Relaxed crystal structures

Ba4Ta2O9 (P-3m1), relaxed in r2SCAN:
{"group": "P-3m1", "cell": {"a": 5.933, "c": 8.288}, "sites": [["Ba", "1a", 0, 0, 0], ["Ba", "2d", "1/3", "2/3", 0.2607], ["Ba", "1b", 0, 0, 0.5], ["Ta", "2d", "1/3", "2/3", 0.8404], ["O", "3e", 0.5, 0, 0], ["O", "6i", 0.175, 0.825, 0.7248]]}

Ba4Ta2O9 (P-3m1), relaxed in PBEsol:
{"group": "P-3m1", "cell": {"a": 5.883, "c": 8.287}, "sites": [["Ba", "1a", 0, 0, 0], ["Ba", "2d", "1/3", "2/3", 0.2561], ["Ba", "1b", 0, 0, 0.5], ["Ta", "2d", "1/3", "2/3", 0.8399], ["O", "3e", 0.5, 0, 0], ["O", "6i", 0.1732, 0.8268, 0.7253]]}

Ba4Bi2O9 (P-3m1), relaxed in r2SCAN:
{"group": "P-3m1", "cell": {"a": 6.107, "c": 8.35}, "sites": [["Ba", "1a", 0, 0, 0], ["Ba", "2d", "1/3", "2/3", 0.2678], ["Ba", "1b", 0, 0, 0.5], ["Bi", "2d", "1/3", "2/3", 0.8384], ["O", "3e", 0.5, 0, 0], ["O", "6i", 0.1679, 0.8321, 0.7167]]}

Ba3SrPa2O9 (P-3m1), relaxed in r2SCAN:
{"group": "P-3m1", "cell": {"a": 6.347, "c": 7.765}, "sites": [["Ba", "1a", 0, 0, 0], ["Ba", "2d", "1/3", "2/3", 0.359], ["Sr", "1b", 0, 0, 0.5], ["Pa", "2d", "1/3", "2/3", 0.8369], ["O", "3e", 0.5, 0, 0], ["O", "6i", 0.178, 0.822, 0.6774]]}

CsBa2YPa2O9 (P-3m1), relaxed in r2SCAN:
{"group": "P-3m1", "cell": {"a": 6.264, "c": 7.606}, "sites": [["Cs", "1a", 0, 0, 0], ["Ba", "2d", "1/3", "2/3", 0.3505], ["Y", "1b", 0, 0, 0.5], ["Pa", "2d", "1/3", "2/3", 0.8316], ["O", "3e", 0.5, 0, 0], ["O", "6i", 0.1771, 0.8229, 0.6572]]}

CsBa2InPa2O9 (P-3m1), relaxed in r2SCAN:
{"group": "P-3m1", "cell": {"a": 6.168, "c": 7.574}, "sites": [["Cs", "1a", 0, 0, 0], ["Ba", "2d", "1/3", "2/3", 0.3494], ["In", "1b", 0, 0, 0.5], ["Pa", "2d", "1/3", "2/3", 0.8278], ["O", "3e", 0.5, 0, 0], ["O", "6i", 0.1734, 0.8266, 0.6552]]}

CsBa2LuPa2O9 (P-3m1), relaxed in r2SCAN:
{"group": "P-3m1", "cell": {"a": 6.216, "c": 7.594}, "sites": [["Cs", "1a", 0, 0, 0], ["Ba", "2d", "1/3", "2/3", 0.3497], ["Lu", "1b", 0, 0, 0.5], ["Pa", "2d", "1/3", "2/3", 0.8297], ["O", "3e", 0.5, 0, 0], ["O", "6i", 0.175, 0.825, 0.6559]]}

Ba4Nb2O9 (P-3m1), relaxed in r2SCAN:
{"group": "P-3m1", "cell": {"a": 5.941, "c": 8.319}, "sites": [["Ba", "1a", 0, 0, 0], ["Ba", "2d", "1/3", "2/3", 0.2539], ["Ba", "1b", 0, 0, 0.5], ["Nb", "2d", "1/3", "2/3", 0.8375], ["O", "3e", 0.5, 0, 0], ["O", "6i", 0.1747, 0.8253, 0.7251]]}

K2Ba2Te2O9 (P-3m1), relaxed in r2SCAN:
{"group": "P-3m1", "cell": {"a": 5.887, "c": 7.533}, "sites": [["K", "1a", 0, 0, 0], ["Ba", "2d", "1/3", "2/3", 0.3282], ["K", "1b", 0, 0, 0.5], ["Te", "2d", "1/3", "2/3", 0.8404], ["O", "3e", 0.5, 0, 0], ["O", "6i", 0.1809, 0.8191, 0.706]]}

CsNaBa2U2O9 (P-3m1), relaxed in r2SCAN:
{"group": "P-3m1", "cell": {"a": 6.216, "c": 7.458}, "sites": [["Cs", "1a", 0, 0, 0], ["Ba", "2d", "1/3", "2/3", 0.3549], ["Na", "1b", 0, 0, 0.5], ["U", "2d", "1/3", "2/3", 0.8326], ["O", "3e", 0.5, 0, 0], ["O", "6i", 0.1858, 0.8142, 0.6687]]}

CsBa2InPa2O9 (P3m1), relaxed in r2SCAN:
{"group": "P3m1", "cell": {"a": 6.184, "c": 7.526}, "sites": [["Ba", "1a", 0, 0, 0.015], ["Cs", "1b", "1/3", "2/3", 0.3616], ["Ba", "1c", "2/3", "1/3", 0.682], ["In", "1a", 0, 0, 0.5208], ["Pa", "1b", "1/3", "2/3", 0.8477], ["Pa", "1c", "2/3", "1/3", 0.2], ["O", "3d", 0.5056, 0.4944, 1.0117], ["O", "3d", 0.1615, 0.8385, 0.7033], ["O", "3d", 0.8318, 0.1682, 0.3576]]}

CsBa2InPa2O9 (Amm2), relaxed in r2SCAN:
{"group": "Amm2", "cell": {"a": 4.389, "b": 6.166, "c": 18.493}, "sites": [["In", "2a", 0, 0, 0], ["Pa", "2a", 0, 0, 0.3331], ["Pa", "2a", 0, 0, 0.6631], ["Ba", "2b", 0.5, 0, 0.5006], ["Cs", "2b", 0.5, 0, 0.1574], ["Ba", "2b", 0.5, 0, 0.8481], ["O", "2b", 0.5, 0, 0.9888], ["O", "2b", 0.5, 0, 0.3417], ["O", "2b", 0.5, 0, 0.6609], ["O", "4d", 0, 0.2678, 0.0777], ["O", "4d", 0, 0.2626, 0.2532], ["O", "4d", 0, 0.2476, 0.413]]}

CsBa2InPa2O9 (P4/mmm), relaxed in r2SCAN:
{"group": "P4/mmm", "cell": {"a": 4.374, "c": 13.034}, "sites": [["In", "1a", 0, 0, 0], ["Pa", "2g", 0, 0, 0.3279], ["Ba", "2h", 0.5, 0.5, 0.1423], ["Cs", "1d", 0.5, 0.5, 0.5], ["O", "2f", 0, 0.5, 0], ["O", "2g", 0, 0, 0.1679], ["O", "4i", 0, 0.5, 0.3188], ["O", "1b", 0, 0, 0.5]]}
